Relaxed surfaces of Sm9As8Si2 (R-3m)

Miller indices refer to the conventional cell with roughly a = 4.2 Å, c = 94.2 Å. A slab's termination, or an adsorbate's site, needn't be the most stable one. Unless it was free, the lattice is the bulk crystal's, which may come from another functional.

A (1 0 -1 19) slab with As8Sm9 beyond the crystal's formula (As32Si6Sm36), relaxed in r2SCAN:
74
Lattice="4.1721 0 0 -2.086 39.1595 0 0 0 24.7231" pbc="T T F"
As 2.089 9.534 7.825
As 2.088 13.8 7.81
As 2.087 18.05 7.835
As 2.086 22.296 7.859
As 2.086 26.542 7.882
As 2.087 30.796 7.896
As 2.086 35.091 7.909
As 2.09 5.286 8.014
Sm 0.002 11.667 7.95
Sm 0.001 15.927 7.962
Sm 0.001 20.169 7.99
Sm 0.001 24.401 8.018
Sm 0.001 28.624 8.044
Sm 0.003 7.409 8.067
Sm 0.001 32.833 8.074
Sm 0 37.011 8.199
Sm 0.004 3.241 8.403
Si 2.092 0.949 8.656
Si 2.091 2.181 10.633
Sm 2.088 9.578 10.808
As 0.002 11.703 10.82
Sm 2.087 13.816 10.79
As 0.001 15.925 10.845
Sm 2.087 18.046 10.824
As 0.003 7.495 10.917
As 0.001 20.156 10.869
Sm 2.087 22.274 10.855
As 0.001 24.389 10.894
Sm 2.087 26.5 10.886
As 0.001 28.618 10.915
Sm 2.087 30.721 10.919
As 0.001 32.834 10.93
Sm -2.083 39.144 10.884
Sm 2.09 5.4 11.025
Sm 2.088 34.932 10.978
As 0.002 37.006 10.98
Si 0.006 3.134 11.356
Si -0.006 4.355 13.367
Sm 2.082 2.089 13.698
As 2.084 9.642 13.743
Sm -0.002 11.717 13.745
Sm -0.003 7.505 13.839
As 2.085 13.815 13.793
Sm -0.001 15.928 13.805
As 2.085 18.03 13.808
Sm -0.001 20.149 13.837
As 2.085 22.26 13.829
As 2.083 39.154 13.806
Sm -0.001 24.374 13.868
As 2.085 26.493 13.854
Sm -0.001 28.602 13.899
As 2.085 30.724 13.878
Sm -0.001 32.833 13.933
As 2.084 34.946 13.904
Sm -0.002 37.07 13.916
Si 2.081 5.309 14.09
Si 2.08 6.54 16.067
Sm -0.004 4.248 16.321
Sm 2.086 9.638 16.524
Sm 2.085 13.816 16.649
Sm -0.003 0.08 16.657
As 2.082 2.203 16.709
Sm 2.085 18.025 16.679
Sm 2.085 22.248 16.705
Sm 2.085 26.479 16.733
As 0 11.558 16.814
As 0 15.853 16.827
As 0 20.107 16.841
Sm 2.085 30.722 16.761
Sm 2.084 34.982 16.773
As 0 24.353 16.864
As -0.001 28.598 16.888
As -0.002 32.849 16.913
As -0.003 37.115 16.899

A (1 0 -1 19) slab with Si2Sm2 beyond the crystal's formula (As32Si10Sm38), relaxed in r2SCAN:
80
Lattice="4.1721 0 0 -2.086 39.1595 0 0 0 29.6532" pbc="T T F"
Sm 2.086 1.054 8.206
Si 2.086 38.282 8.25
Si 0 0.145 10.317
As 2.086 22.248 10.338
As 2.086 26.46 10.319
As 2.086 30.668 10.297
As 2.086 34.862 10.278
Sm 0 36.963 10.315
As 2.086 5.41 10.446
As 2.086 9.611 10.399
As 2.086 13.821 10.378
As 2.086 18.034 10.357
Sm 0 28.568 10.447
Sm 0 32.774 10.426
Sm 0 11.719 10.537
Sm 0 15.925 10.509
Sm 0 20.139 10.486
Sm 0 24.355 10.467
Sm 0 7.525 10.57
Sm 0 3.422 10.894
Si 2.086 1.116 11.037
Si 2.086 2.232 13.107
Sm 2.086 22.263 13.332
As 0 24.37 13.349
Sm 2.086 26.48 13.312
As 0 28.586 13.329
Sm 2.086 30.7 13.289
As 0 32.805 13.308
Sm 2.086 34.926 13.256
As 0 37.02 13.274
Sm 2.086 39.115 13.304
As 0 7.526 13.418
Sm 2.086 9.622 13.413
As 0 11.727 13.415
Sm 2.086 13.832 13.381
As 0 15.94 13.389
Sm 2.086 18.047 13.353
As 0 20.155 13.368
Sm 2.086 5.425 13.512
Si 0 3.156 13.808
Si 0 4.334 15.845
Sm 2.086 2.064 16.141
As 2.086 34.921 16.239
Sm 0 37.026 16.24
As 2.086 39.123 16.235
Sm 0 7.534 16.349
As 2.086 13.843 16.345
As 2.086 18.063 16.324
Sm 0 20.169 16.341
As 2.086 22.279 16.305
Sm 0 24.386 16.321
As 2.086 26.494 16.285
Sm 0 28.602 16.3
As 2.086 30.708 16.264
Sm 0 32.816 16.272
As 2.086 9.629 16.38
Sm 0 11.723 16.398
Sm 0 15.949 16.364
Si 2.086 5.257 16.546
Si 2.086 6.373 18.617
Sm 0 4.067 18.759
Sm 2.086 30.723 19.144
Sm 2.086 34.929 19.117
Sm 2.086 39.124 19.084
As 2.086 2.079 19.208
Sm 2.086 13.875 19.227
Sm 2.086 18.081 19.206
Sm 2.086 22.294 19.186
Sm 2.086 26.509 19.167
Si 0 7.344 19.336
Sm 2.086 9.685 19.338
As 0 20.189 19.334
As 0 24.401 19.315
As 0 28.615 19.296
As 0 32.828 19.275
As 0 37.037 19.254
As 0 11.787 19.375
As 0 15.981 19.356
Sm 2.086 6.436 21.447
Si 0 8.367 21.403

A (1 0 -1 19) slab with Si4 beyond the crystal's formula (As32Si12Sm36), relaxed in r2SCAN:
80
Lattice="4.1721 0 0 -2.086 39.1595 0 0 0 30.8988" pbc="T T F"
Si 0 13.385 7.839
Si 2.086 14.138 8.755
As 2.086 2.082 10.944
As 2.086 6.29 10.923
As 2.086 10.485 10.91
Sm 0 12.528 10.93
Si 2.086 15.008 10.913
Sm 0 8.372 11.05
As 0 24.399 11.049
As 0 28.605 11.007
As 0 32.818 10.982
As 0 37.03 10.962
Sm 0 4.18 11.071
As 0 20.214 11.123
Sm 2.086 30.709 11.13
Sm 2.086 34.921 11.107
Sm 2.086 39.133 11.089
Sm 2.086 22.311 11.215
Sm 2.086 26.505 11.164
Sm 2.086 18.209 11.459
Si 0 15.984 11.553
Si 0 16.99 13.717
Sm 2.086 2.099 13.937
Sm 2.086 6.316 13.918
As 0 8.425 13.928
Sm 2.086 10.543 13.887
As 0 12.652 13.877
Sm 2.086 14.736 13.915
As 0 4.205 13.951
Sm 0 24.409 14.045
As 2.086 26.511 14.043
Sm 0 28.618 14.004
As 2.086 30.723 14.011
Sm 0 32.831 13.975
As 2.086 34.936 13.989
Sm 0 37.044 13.955
As 2.086 39.149 13.971
Sm 0 20.216 14.143
As 2.086 22.309 14.072
Si 2.086 17.946 14.398
Si 2.086 19.102 16.501
As 2.086 14.739 16.827
Sm 0 16.832 16.756
Sm 0 0.004 16.944
As 2.086 2.112 16.909
Sm 0 4.217 16.924
As 2.086 6.325 16.888
Sm 0 8.43 16.895
As 2.086 10.537 16.856
Sm 0 12.639 16.854
As 0 32.843 16.947
As 0 37.058 16.928
Sm 2.086 22.312 16.984
As 0 24.396 17.022
Sm 2.086 26.505 17.012
As 0 28.623 16.971
Sm 2.086 30.732 16.981
Sm 2.086 34.949 16.961
Si 0 20.058 17.182
Si 0 21.064 19.346
Sm 2.086 18.839 19.44
Sm 2.086 10.544 19.735
Sm 2.086 14.737 19.683
Sm 2.086 2.127 19.791
Sm 2.086 6.339 19.769
As 0 12.65 19.85
As 0 16.834 19.776
Sm 0 28.676 19.849
Sm 0 32.869 19.828
Sm 0 37.075 19.81
As 0 0.018 19.936
As 0 4.23 19.917
As 0 8.443 19.891
Si 2.086 22.04 19.986
Sm 0 24.52 19.968
As 2.086 26.563 19.988
As 2.086 30.758 19.976
As 2.086 34.966 19.955
Si 2.086 22.91 22.144
Si 0 23.663 23.06

A (1 0 -1 19) slab with Si4Sm2 beyond the crystal's formula (As32Si12Sm38), relaxed in r2SCAN:
82
Lattice="4.1721 0 0 -2.086 39.1595 0 0 0 30.8988" pbc="T T F"
Si 0 13.173 8.048
Sm 2.085 11.217 8.193
Si 2.085 14.123 8.706
As 2.086 2.09 10.936
As 2.086 6.305 10.909
As 2.086 10.529 10.893
Si 2.086 15.044 10.862
As 0 24.408 11.014
As 0 28.615 10.993
As 0 32.823 10.975
As 0 37.035 10.955
Sm 0 4.158 11.083
Sm 0 8.328 11.09
Sm 0 12.721 11.056
As 0 20.223 11.127
Sm 2.086 26.511 11.143
Sm 2.086 30.719 11.124
Sm 2.086 34.926 11.109
Sm 2.086 39.127 11.095
Sm 2.086 22.31 11.213
Si -0.001 15.991 11.477
Sm 2.086 18.224 11.484
Si 0 16.984 13.673
Sm 2.086 2.088 13.944
Sm 2.086 6.298 13.943
As 0 8.427 13.928
Sm 2.086 10.552 13.938
As 0 12.631 13.948
Sm 2.086 14.748 13.927
As 0 4.205 13.953
Sm 0 24.403 14.002
As 2.086 26.515 14.021
Sm 0 28.621 13.978
As 2.086 30.723 14.008
Sm 0 32.839 13.965
As 2.086 34.937 13.99
Sm 0 37.045 13.954
As 2.086 39.15 13.972
As 2.086 22.31 14.066
Sm 0 20.202 14.165
Si 2.086 17.924 14.407
Si 2.086 19.124 16.491
Sm 0 16.846 16.734
As 2.086 14.738 16.833
Sm 0 0.004 16.944
As 2.086 2.111 16.909
Sm 0 4.209 16.934
As 2.086 6.325 16.89
Sm 0 8.427 16.92
As 2.086 10.533 16.878
Sm 0 12.645 16.897
As 0 32.843 16.946
As 0 37.058 16.927
Sm 2.086 22.3 16.972
As 0 24.417 16.951
Sm 2.086 26.496 16.961
As 0 28.621 16.971
Sm 2.086 30.75 16.956
Sm 2.086 34.96 16.955
Si 0 20.064 17.225
Sm 2.086 18.824 19.415
Si 0.001 21.057 19.422
Sm 2.086 14.738 19.686
Sm 2.086 2.122 19.789
Sm 2.086 6.33 19.774
Sm 2.086 10.537 19.756
As 0 16.825 19.771
Sm 0 24.327 19.843
Sm 0 28.72 19.809
Sm 0 32.89 19.815
Sm 0 37.081 19.803
As 0 0.013 19.943
As 0 4.225 19.924
As 0 8.433 19.906
As 0 12.64 19.885
Si 2.086 22.004 20.037
As 2.087 26.519 20.006
As 2.086 30.743 19.989
As 2.086 34.959 19.963
Si 2.087 22.925 22.192
Sm 2.087 25.831 22.706
Si 0 23.876 22.851
